Relaxed structures from a DFT study of C on N's site in a stack of monoclinic HfO2(010) between TiN(001) electrodes

They can include metastable forms and reference structures, such as a clean host or a free molecule. Learned potentials proposed many of the starting structures, and made any amorphous part.

A periodic cell (CHf56N59O112Ti60), relaxed in r2SCAN:
288
Lattice="10.59 0 0 3.6134 10.0883 0 0.1023 0.1834 29.9502" pbc="T T T"
Ti 3.293 1.369 0.027
Ti 8.028 4.884 0.026
N 5.959 5.289 0.016
N 12.419 6.142 0.024
Ti 6.28 7.394 0.023
Ti 8.652 9.084 0.013
N 6.577 9.463 0.018
N 9.415 0.23 0.063
Ti 7.376 0.645 0.052
N 5.309 1.073 0.063
Ti 9.701 2.347 0.072
Ti 5.705 3.161 0.057
Ti 1.48 4.099 0.065
N 10.711 8.651 0.066
Ti 4.477 9.824 0.067
Ti 12.695 8.236 0.163
N 7.378 0.665 2.137
Ti 5.317 1.069 2.149
N 3.267 1.492 2.085
Ti 1.211 1.914 2.091
N 9.747 2.355 2.118
Ti 7.697 2.778 2.124
N 5.64 3.184 2.106
Ti 3.581 3.616 2.068
N 1.525 4.019 2.112
Ti 10.068 4.464 2.111
N 8.007 4.872 2.103
Ti 5.953 5.291 2.108
N 3.897 5.703 2.095
Ti 12.423 6.106 2.14
N 10.372 6.551 2.126
Ti 8.315 6.967 2.113
N 6.271 7.375 2.102
Ti 4.225 7.786 2.091
N 12.738 8.227 2.13
N 8.624 9.063 2.129
Ti 6.584 9.469 2.127
N 4.513 9.898 2.114
Ti 9.429 0.265 2.154
Ti 10.657 8.643 2.169
N 9.433 0.243 4.235
N 5.323 1.082 4.241
Ti 3.269 1.506 4.21
N 1.215 1.919 4.2
Ti 9.746 2.349 4.218
N 7.691 2.769 4.233
Ti 5.633 3.194 4.194
N 3.583 3.598 4.213
Ti 1.526 4.026 4.215
N 10.06 4.448 4.245
Ti 8.006 4.869 4.243
N 5.95 5.279 4.229
Ti 3.901 5.692 4.239
N 12.43 6.124 4.246
N 8.319 6.965 4.248
Ti 6.263 7.373 4.239
N 4.207 7.799 4.209
Ti 12.736 8.227 4.246
N 6.572 9.482 4.234
Ti 4.513 9.899 4.212
Ti 7.381 0.669 4.258
Ti 10.368 6.546 4.276
N 10.681 8.653 4.267
Ti 8.634 9.053 4.256
Ti 9.454 0.247 6.323
Ti 5.322 1.116 6.334
N 3.266 1.499 6.322
Ti 1.229 1.931 6.288
N 9.746 2.344 6.328
Ti 7.67 2.784 6.337
Ti 3.585 3.585 6.334
N 1.532 4.02 6.338
N 3.893 5.691 6.342
N 6.262 7.369 6.335
Ti 4.209 7.792 6.319
N 12.744 8.231 6.336
Ti 6.572 9.479 6.348
N 4.52 9.904 6.314
N 7.388 0.673 6.365
N 5.628 3.19 6.376
Ti 10.061 4.443 6.393
N 7.998 4.858 6.356
Ti 5.942 5.259 6.351
Ti 12.427 6.121 6.367
N 10.377 6.546 6.358
Ti 8.325 6.942 6.392
Ti 10.677 8.649 6.386
N 8.629 9.073 6.355
Ti 7.378 0.789 8.428
Ti 3.261 1.503 8.403
N 1.211 1.927 8.358
Ti 9.797 2.276 8.383
Ti 1.552 3.974 8.391
Ti 7.929 4.764 8.412
Ti 3.902 5.692 8.405
Ti 10.421 6.53 8.385
Ti 6.193 7.355 8.383
N 4.21 7.798 8.401
Ti 12.822 8.283 8.377
Ti 8.616 9.165 8.376
Ti 4.518 9.913 8.371
N 9.475 0.243 8.474
C 5.327 1.089 8.497
N 7.677 2.773 8.457
N 3.544 3.581 8.47
N 8.348 6.941 8.548
N 6.57 9.451 8.537
Ti 5.571 3.142 8.632
N 10.053 4.428 8.584
N 5.937 5.274 8.556
N 12.439 6.155 8.556
N 10.674 8.669 8.552
O 3.148 1.338 10.463
O 9.943 2.247 10.482
O 3.846 5.638 10.505
O 6.381 7.31 10.502
O 4.51 9.862 10.454
O 7.739 0.64 10.552
O 5.229 3.352 10.636
O 12.101 4.238 10.601
O 7.981 4.912 10.595
O 12.644 8.345 10.565
O 10.442 6.571 10.682
Hf 8.339 6.893 10.694
O 8.576 8.97 10.737
Hf 10.642 8.964 10.707
Hf 10.007 4.148 10.771
Hf 6.423 9.492 10.765
Hf 12.622 6.304 10.868
Hf 9.711 0.327 11.163
Hf 5.716 5.24 11.269
Hf 3.222 3.066 11.367
O 5.279 6.67 12.616
O 1.696 2.722 12.736
O 9.706 4.201 12.803
O 4.136 4.282 12.833
O 10.987 9.006 12.787
O 6.287 9.344 12.829
O 9.337 1.39 12.923
O 4.192 1.718 12.882
O 6.763 4.283 12.892
O 12.571 6.159 12.861
O 8.525 6.812 12.858
O 3.34 9.104 12.862
Hf 4.812 8.062 13.794
Hf 10.731 2.729 13.861
Hf 5.445 3.026 13.867
Hf 9.902 7.827 13.989
Hf 8.24 5.026 14.123
Hf 3.751 0.285 14.252
Hf 2.889 5.169 14.302
Hf 12.703 9.964 14.291
O 5.57 1.188 14.881
O 9.982 6.12 14.93
O 10.76 1.036 14.988
O 4.479 6.264 15.016
O 1.497 3.808 15.246
O 8.592 8.844 15.151
O 6.829 3.766 15.35
O 4.208 3.72 15.393
O 9.433 3.715 15.372
O 11.25 8.743 15.378
O 5.988 8.873 15.355
O 3.326 8.722 15.472
O 7.292 6.256 15.583
O 8.177 1.142 15.713
O 2.822 1.249 15.683
O 12.57 6.206 15.813
Hf 6.464 0.15 16.387
Hf 10.881 5.116 16.438
Hf 5.588 5.198 16.374
Hf 4.73 10.162 16.478
Hf 8.167 2.881 16.841
Hf 7.32 7.918 16.806
Hf 2.872 2.92 16.876
Hf 12.621 7.903 16.917
O 6.438 1.835 17.515
O 1.15 1.85 17.519
O 5.632 6.9 17.511
O 10.867 6.86 17.546
O 8.754 9.298 17.778
O 4.308 4.301 17.883
O 9.593 4.26 17.894
O 3.467 9.324 17.947
O 1.659 4.282 17.966
O 6.949 4.291 17.96
O 6.129 9.328 17.965
O 11.395 9.325 17.995
O 3.8 1.847 18.317
O 8.237 6.869 18.309
O 9.07 1.828 18.35
O 2.958 6.874 18.384
Hf 5.542 2.917 19.004
Hf 10.809 2.889 19.019
Hf 4.697 7.926 19.034
Hf 9.957 7.935 18.996
Hf 8.234 5.126 19.44
Hf 7.398 10.198 19.425
Hf 2.959 5.137 19.463
Hf 12.674 10.192 19.458
O 5.534 1.162 20.097
O 10.806 1.158 20.094
O 4.697 6.184 20.103
O 9.964 6.204 20.112
O 6.829 3.743 20.476
O 1.529 3.757 20.463
O 5.959 8.818 20.464
O 8.605 8.816 20.531
O 11.246 8.797 20.5
O 9.461 3.741 20.558
O 4.187 3.753 20.573
O 3.318 8.802 20.567
O 2.885 1.153 20.905
O 7.304 6.204 20.89
O 12.648 6.202 20.95
O 8.168 1.15 20.974
Hf 1.121 0.152 21.59
Hf 5.619 5.14 21.607
Hf 10.896 5.148 21.575
Hf 10.039 10.218 21.61
Hf 2.901 2.851 22.047
Hf 7.314 7.92 21.994
Hf 12.628 7.944 22.03
Hf 8.229 2.858 22.111
O 1.161 1.87 22.683
O 10.931 6.837 22.745
O 5.581 6.888 22.702
O 6.462 1.802 22.822
O 9.612 4.349 23.029
O 1.752 4.263 23.097
O 4.322 4.286 23.108
O 6.947 4.252 23.104
O 6.127 9.343 23.072
O 8.732 9.346 23.083
O 11.408 9.311 23.123
O 3.449 9.404 23.056
O 8.252 6.865 23.431
O 9.275 1.835 23.544
O 3.741 1.834 23.604
O 2.953 6.968 23.59
Hf 10.885 3.052 24.211
Hf 9.943 7.909 24.167
Hf 4.71 8.11 24.165
Hf 5.467 2.904 24.273
Hf 3.003 5.215 24.548
Hf 8.174 5.156 24.598
Hf 7.344 10.076 24.631
Hf 12.62 10.109 24.655
O 5.202 1.251 25.528
O 11.862 4.8 25.463
O 4.734 6.556 25.527
O 0.909 1.839 25.635
O 9.374 3.78 25.627
O 6.798 3.919 25.605
O 9.623 6.352 25.578
O 8.559 8.72 25.593
O 11.151 8.883 25.571
O 5.866 9.066 25.614
O 4.136 3.958 25.718
O 3.3 8.866 25.692
O 7.974 1.352 25.764
Hf 10.004 10.151 26.627
Hf 6.035 5.431 26.92
Hf 10.525 4.86 27.048
Hf 7.913 2.86 27.22
Hf 8.495 7.27 27.234
Hf 4.56 8.122 27.228
Hf 1.162 1.822 27.625
O 8.131 5.062 27.732
O 3.187 1.811 27.796
Hf 3.719 3.738 27.773
O 4.119 5.92 27.848
O 6.435 7.361 27.753
O 9.878 2.796 27.883
O 5.837 3.509 27.887
O 1.643 4.032 27.88
O 10.385 6.65 27.928
O 4.501 9.984 27.935
O 8.907 9.155 27.984
O 7.338 1.074 28.058
N 4.281 7.987 29.754
N 1.288 2.059 29.889
N 7.808 2.97 29.897
N 3.69 3.783 29.888
N 10.166 4.647 29.942
Ti 3.995 5.974 29.947
Ti 10.499 6.748 29.943
N 8.42 7.15 29.875
